Relaxed surfaces of Sc6In2O (Fm-3m)

Miller indices refer to the conventional cell with roughly a = 9.0 Å. A slab's termination, or an adsorbate's site, needn't be the most stable one. Unless it was free, the lattice is the bulk crystal's, which may come from another functional.

A (111) slab (8 In, 4 O and 24 Sc atoms, net moment 15.4 μB), relaxed in r2SCAN:
36
Lattice="6.3503 0 0 0 10.999 0 0 0 25.27" pbc="T T F"
O 0 10.998 7.881
Sc 1.574 0.921 8.649
Sc 4.777 0.921 8.649
Sc 0 9.178 8.671
In 0 3.686 8.794
Sc 3.175 3.686 8.774
Sc 1.588 6.405 8.789
Sc 4.762 6.405 8.789
In 3.175 9.145 8.808
Sc 1.582 2.747 11.322
Sc 4.768 2.747 11.322
Sc 0 5.495 11.338
In 3.175 5.5 11.346
Sc 1.589 8.259 11.333
Sc 4.761 8.259 11.333
Sc 3.175 10.99 11.305
In 0 0.004 11.366
O 0 3.651 12.637
O 3.175 9.181 12.633
In 3.175 1.83 13.904
Sc 1.586 4.573 13.937
Sc 4.765 4.573 13.937
In 0 7.332 13.924
Sc 3.175 7.337 13.932
Sc 1.593 10.086 13.948
Sc 4.757 10.086 13.948
Sc 0 1.843 13.965
In 0 3.687 16.462
Sc 1.587 6.427 16.481
Sc 4.763 6.427 16.481
Sc 0 9.146 16.496
In 3.175 9.147 16.476
Sc 1.602 0.912 16.621
Sc 4.749 0.912 16.621
Sc 3.175 3.654 16.599
O 3.175 1.834 17.389

A (111) slab (4 In, 2 O and 12 Sc atoms, net moment 5.6 μB), relaxed in r2SCAN with the first 9 atoms held:
18
Lattice="6.3503 0 0 -3.1751 5.4995 0 0 0 23.9737" pbc="T T F"
In 0 0 11.339
Sc 3.175 0.003 11.337
Sc 1.59 2.748 11.337
Sc 4.76 2.748 11.337
O 0 3.666 12.635
Sc 0 1.83 13.933
In 3.175 1.833 13.931
Sc -1.59 4.584 13.933
Sc 1.59 4.584 13.933
O 0 0 7.878
Sc 1.574 0.909 8.664
Sc 4.776 0.909 8.664
Sc 3.175 3.682 8.664
In 0 3.666 8.827
Sc 1.588 0.917 16.496
Sc 4.762 0.917 16.496
In 0 3.666 16.492
Sc 3.175 3.666 16.496

A (100) slab (6 In, 3 O and 18 Sc atoms, net moment 11.3 μB), relaxed in r2SCAN with the first 9 atoms held:
27
Lattice="6.3503 0 0 0 6.3503 0 0 0 26.1297" pbc="T T F"
Sc 0 0 11.94
In 3.175 0 11.944
In 0 3.175 11.944
Sc 3.175 3.175 11.948
O 0 0 14.189
Sc 1.59 1.59 14.189
Sc 4.76 1.59 14.189
Sc 1.59 4.76 14.189
Sc 4.76 4.76 14.189
Sc 0 0 7.311
Sc 3.175 3.175 7.469
In 3.175 0 7.574
In 0 3.175 7.574
Sc 1.585 1.585 9.657
Sc 4.766 1.585 9.657
O 3.175 3.175 9.679
Sc 1.585 4.766 9.657
Sc 4.766 4.766 9.657
Sc 0 0 16.444
Sc 3.175 3.175 16.427
In 3.175 0 16.46
In 0 3.175 16.46
Sc 1.611 1.611 18.624
Sc 4.74 1.611 18.624
Sc 1.611 4.74 18.624
Sc 4.74 4.74 18.624
O 3.175 3.175 18.753

A (311) slab (8 In, 4 O and 24 Sc atoms, net moment 14.5 μB), relaxed in r2SCAN:
36
Lattice="6.3503 0 0 -3.1751 10.5308 0 0 0 24.3795" pbc="T T F"
Sc 0 3.103 7.452
Sc -1.51 8.153 7.539
Sc 1.51 8.153 7.539
In 3.175 2.802 7.605
O 0 9.52 8.248
Sc 1.598 0.464 8.741
Sc 4.753 0.464 8.741
Sc 3.175 5.646 8.729
In 0 5.804 8.833
Sc 1.588 3.343 10.132
Sc 4.763 3.343 10.132
In 3.175 8.611 10.148
Sc 0 8.605 10.267
O 3.175 4.787 10.805
Sc 0 0.926 11.509
In 3.175 0.954 11.532
Sc -1.615 6.226 11.477
Sc 1.615 6.226 11.477
In 0 3.832 12.848
Sc 3.175 3.861 12.871
Sc -1.615 9.092 12.903
Sc 1.615 9.092 12.903
O 0 -0.001 13.574
Sc 0 6.712 14.112
Sc 1.588 1.444 14.247
Sc 4.763 1.444 14.247
In 3.175 6.706 14.231
In 0 9.513 15.546
Sc 1.577 4.323 15.639
Sc 4.773 4.323 15.639
Sc 3.175 9.671 15.651
O 0 5.797 16.132
In 0 1.985 16.774
Sc -1.51 7.164 16.841
Sc 1.51 7.164 16.841
Sc 3.175 1.684 16.927

A (110) slab (8 In, 4 O and 24 Sc atoms, net moment 11.8 μB), relaxed in r2SCAN:
36
Lattice="6.3503 0 0 0 8.9807 0 0 0 27.5951" pbc="T T F"
Sc 1.6 0 7.519
Sc 4.75 0 7.519
Sc 3.175 2.407 8.947
Sc 3.175 6.574 8.947
In 0 2.168 9.093
In 0 6.812 9.093
O 3.175 4.49 9.28
Sc 1.607 0 10.638
Sc 4.743 0 10.638
Sc 1.542 4.49 10.574
Sc 4.809 4.49 10.574
O 0 0 12.226
Sc 0 2.21 12.227
In 3.175 2.241 12.201
In 3.175 6.739 12.201
Sc 0 6.771 12.227
Sc 1.591 0 13.825
Sc 4.759 0 13.825
Sc 1.584 4.49 13.77
Sc 4.766 4.49 13.77
In 0 2.249 15.394
Sc 3.175 2.28 15.368
O 3.175 4.49 15.369
In 0 6.732 15.394
Sc 3.175 6.7 15.368
Sc 1.634 0 17.021
Sc 4.717 0 17.021
Sc 1.568 4.49 16.957
Sc 4.782 4.49 16.957
O 0 0 18.316
In 3.175 2.322 18.502
In 3.175 6.659 18.502
Sc 0 2.084 18.648
Sc 0 6.897 18.648
Sc 1.575 4.49 20.076
Sc 4.775 4.49 20.076
